Relaxed structures from a DFT study of interstitial H at the Ga core of the 30° Shockley partial in GaAs (F-43m)

They can include metastable forms and reference structures, such as a clean host or a free molecule. Learned potentials proposed many of the starting structures, and made any amorphous part.

The defect in the dipole's cell (As288Ga288H, charge -1), relaxed in r2SCAN:
577
Lattice="21.4436 -19.6645 0.9696 20.3312 19.6645 -0.8532 0 0 16.0337" pbc="T T T"
As 12.497 9.403 -0.348
Ga 28.721 10.225 -0.288
As 17.197 6.131 -0.181
As 24.153 6.118 -0.157
Ga 19.518 6.94 -0.151
Ga 26.457 6.939 -0.21
As 19.49 9.393 -0.159
As 26.424 9.391 -0.21
Ga 14.831 10.215 -0.223
Ga 21.805 10.206 -0.156
As 14.86 12.673 -0.192
Ga 17.264 3.681 -0.12
As 21.805 12.661 -0.117
Ga 17.188 13.488 -0.12
Ga 24.113 13.479 -0.148
As 24.137 15.934 -0.072
Ga 15.216 0.414 0.05
As 17.258 15.943 -0.032
Ga 19.584 16.776 -0.011
As 12.969 -0.456 0.14
Ga 12.986 -2.917 0.285
As 31.781 -3.658 0.445
Ga 10.728 -6.304 0.469
As 10.756 -3.895 0.476
As 8.39 -7.005 0.596
Ga 31.677 -6.092 0.552
Ga 6.098 -2.898 0.721
Ga 34.058 -2.867 0.936
As 6.14 -0.424 0.86
Ga 3.901 0.445 0.968
As 41.225 -0.424 1.104
Ga 38.932 0.408 1.165
As 4.218 2.887 1.205
As 34.18 -0.397 1.302
Ga 6.579 3.69 1.267
As 6.636 6.146 1.368
Ga 34.487 3.744 1.505
As 34.525 6.188 1.535
Ga 8.981 6.935 1.557
Ga 11.34 10.232 1.646
As 11.427 2.81 1.682
As 32.192 2.988 1.665
As 13.691 6.129 1.727
Ga 29.908 6.996 1.667
As 29.889 9.437 1.692
As 9.582 -0.62 1.764
Ga 13.744 3.675 1.798
Ga 27.682 3.682 1.834
As 27.619 6.14 1.786
Ga 16.019 6.945 1.81
Ga 22.994 6.933 1.848
As 16.003 9.399 1.795
As 22.961 9.387 1.843
Ga 18.327 10.212 1.845
Ga 25.269 10.204 1.803
As 25.261 12.656 1.837
As 30.063 -0.397 1.943
As 25.388 2.845 1.895
As 18.434 2.856 1.907
Ga 20.749 3.668 1.913
As 20.681 6.121 1.861
As 18.342 12.668 1.885
Ga 20.66 13.487 1.9
As 23.229 -0.423 2.034
Ga 25.541 0.386 1.975
As 20.712 15.943 1.986
Ga 23.025 16.776 1.962
As 16.278 -0.415 2.11
Ga 11.766 0.398 2.073
Ga 18.578 0.407 2.063
As 18.727 -16.791 2.211
Ga 21.037 -15.958 2.177
As 21.039 -3.686 2.183
As 28.079 -3.674 2.233
Ga 16.407 -2.868 2.212
Ga 23.354 -2.877 2.175
As 21.105 -13.502 2.251
Ga 16.495 -12.671 2.312
Ga 23.424 -12.682 2.26
As 16.499 -10.22 2.334
As 23.451 -10.226 2.286
Ga 18.808 -9.406 2.289
Ga 25.777 -9.407 2.326
As 18.786 -6.954 2.271
As 25.775 -6.952 2.295
Ga 21.099 -6.139 2.251
As 14.114 -3.703 2.304
Ga 30.424 -2.827 2.273
Ga 14.154 -6.157 2.35
Ga 28.107 -6.124 2.359
Ga 9.554 -3.008 2.407
Ga 32.188 0.648 2.381
As 30.452 -10.257 2.482
Ga 11.874 -9.44 2.466
As 11.86 -6.997 2.495
As 32.815 -6.974 2.585
Ga 7.231 -6.199 2.615
As 7.249 -3.754 2.671
Ga 7.493 0.417 2.747
Ga 35.15 -6.166 2.784
As 35.246 -3.712 2.908
Ga 37.578 -2.896 2.97
As 2.834 -0.423 2.978
Ga 0.548 0.421 3.04
As 37.799 -0.439 3.159
Ga 35.512 0.357 3.253
As 7.795 2.829 3.259
As 35.615 2.852 3.461
Ga 10.169 3.59 3.608
As 10.164 6.072 3.595
Ga 33.376 6.987 3.559
Ga 31.083 3.84 3.678
As 31.049 6.258 3.674
Ga 12.497 6.923 3.712
As 12.503 9.391 3.675
Ga 28.734 10.226 3.716
As 14.927 2.854 3.846
As 28.839 2.861 3.828
As 17.191 6.124 3.829
As 24.16 6.12 3.848
Ga 26.464 6.95 3.794
As 19.49 9.392 3.85
As 26.43 9.402 3.796
Ga 14.833 10.212 3.793
As 14.857 12.671 3.833
As 21.919 2.85 3.925
Ga 17.255 3.671 3.892
Ga 24.226 3.662 3.893
Ga 19.513 6.937 3.858
Ga 21.807 10.209 3.852
As 21.816 12.667 3.891
Ga 17.185 13.483 3.898
Ga 24.128 13.49 3.859
As 24.18 15.949 3.935
As 26.64 -0.426 4.034
Ga 22.069 0.398 4.027
Ga 28.931 0.375 3.962
As 17.255 15.938 4.005
Ga 19.573 16.773 4.012
As 19.77 -0.419 4.055
Ga 15.057 0.411 4.084
As 22.182 -16.782 4.175
Ga 17.574 -15.967 4.233
Ga 24.51 -15.95 4.185
As 17.574 -3.69 4.213
As 24.543 -3.689 4.199
Ga 19.877 -2.871 4.177
Ga 26.874 -2.873 4.206
As 12.732 -0.435 4.196
As 17.638 -13.506 4.299
As 24.584 -13.495 4.268
Ga 19.947 -12.683 4.263
Ga 26.916 -12.679 4.33
As 19.965 -10.226 4.29
As 26.953 -10.219 4.347
Ga 15.346 -9.413 4.35
Ga 22.282 -9.408 4.285
As 15.325 -6.964 4.339
As 22.269 -6.954 4.264
Ga 17.629 -6.142 4.276
Ga 24.593 -6.142 4.283
Ga 12.937 -2.883 4.296
As 13.047 -10.241 4.437
As 29.307 -6.929 4.4
As 31.672 -3.585 4.419
Ga 29.29 -9.399 4.457
Ga 10.668 -6.14 4.486
Ga 31.642 -6.063 4.525
As 10.634 -3.66 4.499
As 8.382 -6.99 4.603
Ga 6.167 -2.899 4.724
As 6.416 -0.436 4.818
Ga 34.043 -2.86 4.886
Ga 4.089 0.419 4.941
Ga 32.265 0.644 4.864
As 41.159 -0.425 5.136
Ga 38.87 0.413 5.211
As 4.247 2.876 5.203
As 34.387 -0.439 5.287
Ga 6.595 3.681 5.26
As 6.647 6.142 5.364
Ga 34.509 3.748 5.484
As 34.533 6.191 5.543
As 32.226 2.975 5.631
Ga 8.988 6.935 5.559
Ga 11.331 10.26 5.642
As 11.386 2.786 5.714
As 13.68 6.11 5.746
Ga 29.9 7.005 5.702
As 29.886 9.444 5.71
Ga 13.725 3.649 5.819
Ga 27.672 3.681 5.815
As 27.614 6.14 5.791
Ga 16.013 6.933 5.821
As 16.001 9.39 5.807
As 22.96 9.385 5.85
Ga 25.267 10.202 5.81
As 30.247 -0.357 5.94
As 18.439 2.856 5.912
As 25.376 2.851 5.905
Ga 20.751 3.668 5.918
As 20.682 6.121 5.866
Ga 22.995 6.931 5.851
Ga 18.327 10.205 5.855
As 18.345 12.661 5.896
As 25.255 12.651 5.85
Ga 20.663 13.485 5.906
Ga 18.595 0.407 6.032
Ga 25.492 0.394 6.025
As 20.722 15.941 5.992
Ga 23.034 16.782 5.96
As 16.302 -0.422 6.055
As 23.197 -0.425 6.061
As 18.715 -16.787 6.225
Ga 21.029 -15.955 6.19
As 21.042 -3.687 6.193
Ga 16.404 -2.874 6.202
Ga 23.359 -2.876 6.184
As 21.101 -13.499 6.261
Ga 16.501 -12.668 6.318
Ga 23.42 -12.674 6.27
As 16.502 -10.218 6.346
As 23.451 -10.219 6.294
Ga 18.81 -9.405 6.299
Ga 25.779 -9.401 6.339
As 18.787 -6.952 6.283
As 25.779 -6.944 6.307
Ga 14.158 -6.162 6.343
Ga 21.1 -6.139 6.261
As 14.113 -3.709 6.28
As 28.084 -3.657 6.261
Ga 30.419 -2.791 6.341
Ga 11.625 0.386 6.27
Ga 11.873 -9.444 6.439
As 11.862 -7.003 6.435
Ga 28.113 -6.117 6.375
As 30.453 -10.256 6.49
As 32.791 -6.931 6.576
Ga 7.226 -6.211 6.633
Ga 9.522 -3.006 6.625
As 7.224 -3.771 6.716
Ga 35.132 -6.149 6.799
As 35.177 -3.692 6.914
As 2.872 -0.415 6.918
Ga 7.35 0.438 6.948
Ga 37.525 -2.882 6.979
Ga 0.581 0.421 6.999
As 37.712 -0.42 7.21
As 9.516 -0.612 7.255
Ga 35.414 0.437 7.343
As 7.758 2.857 7.287
As 35.598 2.898 7.482
Ga 10.149 3.607 7.63
As 10.156 6.084 7.606
Ga 33.369 6.993 7.565
Ga 31.081 3.733 7.663
As 31.065 6.186 7.67
Ga 12.489 6.941 7.718
As 12.492 9.415 7.677
Ga 28.721 10.227 7.726
As 28.81 2.886 7.827
As 17.199 6.129 7.838
Ga 26.453 6.945 7.799
As 26.423 9.395 7.802
Ga 14.829 10.218 7.798
As 14.851 12.678 7.836
Ga 29.007 0.436 7.903
As 14.951 2.85 7.853
As 21.911 2.85 7.935
Ga 17.264 3.679 7.898
Ga 24.218 3.666 7.904
As 24.15 6.12 7.857
Ga 19.52 6.938 7.866
As 19.492 9.391 7.86
Ga 21.808 10.205 7.861
As 21.808 12.66 7.901
Ga 17.183 13.488 7.9
Ga 24.115 13.479 7.869
As 24.141 15.933 7.947
As 26.701 -0.41 8.015
Ga 22.025 0.397 8.046
As 17.241 15.943 7.997
Ga 19.574 16.776 8.012
As 19.721 -0.417 8.071
Ga 15.216 0.412 8.067
As 22.191 -16.783 8.175
Ga 17.575 -15.962 8.25
Ga 24.519 -15.953 8.183
As 17.552 -3.687 8.218
As 24.541 -3.683 8.21
Ga 19.855 -2.869 8.176
Ga 26.869 -2.86 8.224
As 12.97 -0.456 8.156
As 17.636 -13.502 8.31
As 24.587 -13.498 8.267
Ga 19.946 -12.682 8.274
Ga 26.921 -12.69 8.333
As 19.967 -10.226 8.299
Ga 22.284 -9.408 8.296
As 15.309 -6.96 8.349
As 22.271 -6.953 8.272
Ga 17.615 -6.14 8.284
Ga 24.594 -6.137 8.294
Ga 12.985 -2.917 8.302
As 13.025 -10.22 8.444
As 26.952 -10.228 8.355
Ga 15.334 -9.412 8.358
As 29.296 -6.933 8.416
Ga 29.286 -9.404 8.466
Ga 10.728 -6.304 8.485
Ga 31.626 -6.057 8.542
As 10.756 -3.895 8.492
As 31.63 -3.577 8.469
As 8.39 -7.004 8.611
Ga 6.102 -2.898 8.739
Ga 33.991 -2.815 8.912
As 6.141 -0.424 8.878
Ga 3.902 0.445 8.986
As 41.223 -0.424 9.123
Ga 38.93 0.407 9.188
As 4.219 2.887 9.222
As 34.168 -0.368 9.303
Ga 6.58 3.691 9.284
As 6.636 6.146 9.385
Ga 34.485 3.745 9.521
As 34.523 6.189 9.551
Ga 8.983 6.932 9.573
As 11.428 2.81 9.699
As 32.185 3.002 9.677
As 13.692 6.129 9.743
Ga 29.905 7.002 9.681
As 29.889 9.441 9.707
Ga 11.323 10.274 9.655
As 9.583 -0.62 9.781
Ga 13.745 3.675 9.815
Ga 27.668 3.7 9.841
As 27.614 6.152 9.793
Ga 16.02 6.945 9.827
As 16.003 9.4 9.812
Ga 25.27 10.204 9.819
As 18.435 2.854 9.925
As 25.377 2.854 9.91
Ga 20.749 3.667 9.931
As 20.682 6.12 9.878
Ga 22.995 6.933 9.865
As 22.963 9.387 9.86
Ga 18.328 10.212 9.861
As 18.342 12.667 9.902
As 25.263 12.655 9.854
Ga 20.66 13.486 9.916
As 23.211 -0.42 10.047
As 30.044 -0.408 9.959
Ga 25.516 0.398 10.008
As 20.713 15.942 10.001
Ga 23.026 16.776 9.979
As 16.279 -0.417 10.127
Ga 11.767 0.398 10.091
Ga 18.579 0.406 10.079
As 18.726 -16.791 10.229
Ga 21.036 -15.959 10.195
As 21.02 -3.689 10.187
Ga 16.407 -2.869 10.227
Ga 23.325 -2.873 10.177
As 21.103 -13.503 10.268
Ga 16.494 -12.671 10.328
Ga 23.423 -12.684 10.277
As 16.498 -10.22 10.35
As 23.447 -10.228 10.303
Ga 18.806 -9.408 10.304
Ga 25.773 -9.412 10.348
As 18.783 -6.955 10.285
As 25.766 -6.956 10.316
Ga 21.095 -6.141 10.265
As 14.114 -3.703 10.32
As 28.052 -3.675 10.269
Ga 14.154 -6.157 10.366
Ga 28.093 -6.129 10.391
Ga 9.556 -3.008 10.425
Ga 30.384 -2.818 10.434
Ga 32.171 0.661 10.381
As 30.45 -10.26 10.5
Ga 11.874 -9.439 10.481
As 11.86 -6.996 10.511
As 32.776 -6.911 10.598
Ga 7.233 -6.199 10.632
As 7.252 -3.754 10.688
Ga 35.122 -6.14 10.798
Ga 7.495 0.418 10.764
As 35.153 -3.685 10.915
Ga 37.518 -2.893 10.98
As 2.833 -0.423 10.995
Ga 0.546 0.419 11.058
As 37.783 -0.439 11.174
Ga 35.495 0.358 11.281
As 7.796 2.83 11.276
As 35.609 2.853 11.479
Ga 10.17 3.59 11.625
As 10.164 6.074 11.612
Ga 33.376 6.99 11.576
Ga 31.076 3.854 11.69
As 31.046 6.27 11.688
Ga 12.494 6.933 11.72
As 12.497 9.404 11.676
Ga 28.735 10.225 11.734
As 28.82 2.899 11.828
As 17.192 6.123 11.846
Ga 26.463 6.952 11.81
As 26.43 9.404 11.813
Ga 14.828 10.223 11.803
As 14.847 12.683 11.838
Ga 28.89 0.43 11.944
As 14.928 2.853 11.862
As 21.919 2.85 11.944
Ga 17.256 3.67 11.91
Ga 24.224 3.666 11.915
As 24.16 6.122 11.866
Ga 19.515 6.936 11.876
As 19.491 9.392 11.866
Ga 21.809 10.208 11.869
As 21.818 12.666 11.906
Ga 17.178 13.488 11.909
Ga 24.13 13.489 11.876
As 24.182 15.948 11.95
As 26.619 -0.43 12.044
As 17.238 15.943 12.002
Ga 19.562 16.774 12.017
As 19.768 -0.419 12.074
Ga 15.059 0.41 12.101
Ga 22.066 0.398 12.051
As 22.181 -16.784 12.192
Ga 24.509 -15.952 12.202
As 17.573 -3.691 12.229
As 24.473 -3.699 12.199
Ga 19.875 -2.871 12.192
Ga 26.781 -2.893 12.197
As 12.733 -0.434 12.213
Ga 17.569 -15.968 12.25
As 17.634 -13.508 12.315
As 24.581 -13.499 12.285
Ga 19.943 -12.687 12.28
Ga 26.913 -12.683 12.347
As 19.958 -10.231 12.306
Ga 22.274 -9.415 12.302
As 22.255 -6.962 12.28
Ga 24.576 -6.151 12.302
Ga 17.629 -6.143 12.292
Ga 12.94 -2.883 12.314
As 26.947 -10.225 12.367
Ga 15.347 -9.412 12.366
As 15.325 -6.963 12.355
As 29.303 -6.945 12.416
As 13.047 -10.238 12.453
Ga 29.286 -9.408 12.474
Ga 10.67 -6.14 12.503
As 10.637 -3.66 12.517
As 8.383 -6.99 12.621
Ga 31.614 -6.004 12.568
As 31.538 -3.52 12.621
Ga 6.169 -2.9 12.74
As 6.416 -0.436 12.835
Ga 33.958 -2.851 12.931
Ga 32.249 0.678 12.857
Ga 4.089 0.418 12.957
As 41.151 -0.425 13.151
Ga 38.859 0.41 13.228
As 4.247 2.875 13.22
As 34.354 -0.429 13.307
Ga 6.595 3.681 13.277
As 6.646 6.14 13.381
Ga 34.509 3.76 13.502
As 32.226 2.998 13.641
As 34.535 6.2 13.56
Ga 8.987 6.936 13.576
As 11.385 2.787 13.731
Ga 29.902 7.006 13.723
As 29.888 9.444 13.729
Ga 11.333 10.259 13.652
Ga 13.725 3.651 13.832
Ga 27.67 3.692 13.837
As 13.678 6.112 13.755
As 27.614 6.147 13.809
Ga 16.011 6.936 13.834
As 15.999 9.393 13.816
Ga 25.268 10.199 13.83
As 30.214 -0.272 13.864
As 25.378 2.85 13.923
As 18.441 2.855 13.93
Ga 20.754 3.667 13.939
As 20.684 6.12 13.885
Ga 22.996 6.932 13.871
As 22.961 9.385 13.868
Ga 18.325 10.207 13.868
As 25.256 12.649 13.868
As 18.344 12.663 13.905
Ga 20.662 13.486 13.918
Ga 25.498 0.391 14.049
As 20.719 15.942 13.997
Ga 23.032 16.782 13.971
As 16.303 -0.421 14.074
As 23.199 -0.426 14.081
Ga 18.597 0.406 14.053
As 18.709 -16.791 14.24
Ga 21.023 -15.96 14.206
As 21.031 -3.688 14.213
As 27.954 -3.732 14.183
Ga 16.409 -2.873 14.222
Ga 23.344 -2.878 14.212
As 21.093 -13.506 14.278
Ga 16.502 -12.664 14.335
Ga 23.412 -12.685 14.287
As 23.436 -10.234 14.311
Ga 18.809 -9.404 14.317
As 18.784 -6.953 14.301
As 25.749 -6.975 14.325
Ga 21.096 -6.14 14.281
As 14.117 -3.708 14.299
Ga 11.626 0.387 14.287
As 16.502 -10.215 14.363
Ga 25.76 -9.423 14.358
Ga 14.159 -6.161 14.361
Ga 28.075 -6.156 14.37
As 30.453 -10.257 14.507
Ga 11.875 -9.443 14.457
As 11.863 -7.001 14.453
As 32.795 -6.941 14.584
Ga 9.522 -3.006 14.642
Ga 30.153 -2.641 14.61
Ga 7.226 -6.212 14.651
As 7.224 -3.771 14.733
Ga 35.13 -6.141 14.809
As 35.191 -3.685 14.918
As 2.871 -0.416 14.933
Ga 37.53 -2.881 14.985
Ga 0.579 0.42 15.013
Ga 7.35 0.438 14.964
As 37.701 -0.42 15.227
As 9.515 -0.613 15.271
As 7.757 2.856 15.305
Ga 35.396 0.43 15.364
As 35.592 2.894 15.498
Ga 10.148 3.608 15.647
As 10.155 6.084 15.623
Ga 33.37 6.995 15.584
Ga 31.079 3.727 15.684
As 31.07 6.183 15.691
Ga 12.491 6.934 15.73
As 28.807 2.891 15.844
Ga 29.036 0.434 15.897
As 14.949 2.852 15.869
Ga 24.224 3.663 15.925
H 29.491 -2.119 15.992
As 26.728 -0.426 16.021
As 21.916 2.848 15.955
As 19.727 -0.417 16.092
Ga 22.033 0.394 16.068
As 22.19 -16.784 16.191
Ga 24.518 -15.953 16.2
As 17.557 -3.685 16.241
As 24.536 -3.683 16.231
Ga 19.863 -2.869 16.204
Ga 26.881 -2.886 16.197
Ga 17.569 -15.965 16.266
As 17.634 -13.505 16.327
As 24.586 -13.499 16.284
Ga 19.943 -12.685 16.292
Ga 26.922 -12.69 16.35
As 19.964 -10.229 16.317
Ga 22.28 -9.411 16.314
As 22.267 -6.957 16.291
Ga 17.617 -6.139 16.304
Ga 24.587 -6.135 16.311
As 26.954 -10.228 16.37
Ga 15.335 -9.411 16.376
As 15.31 -6.958 16.367
As 29.313 -6.923 16.419
As 13.026 -10.218 16.463
Ga 29.288 -9.392 16.48
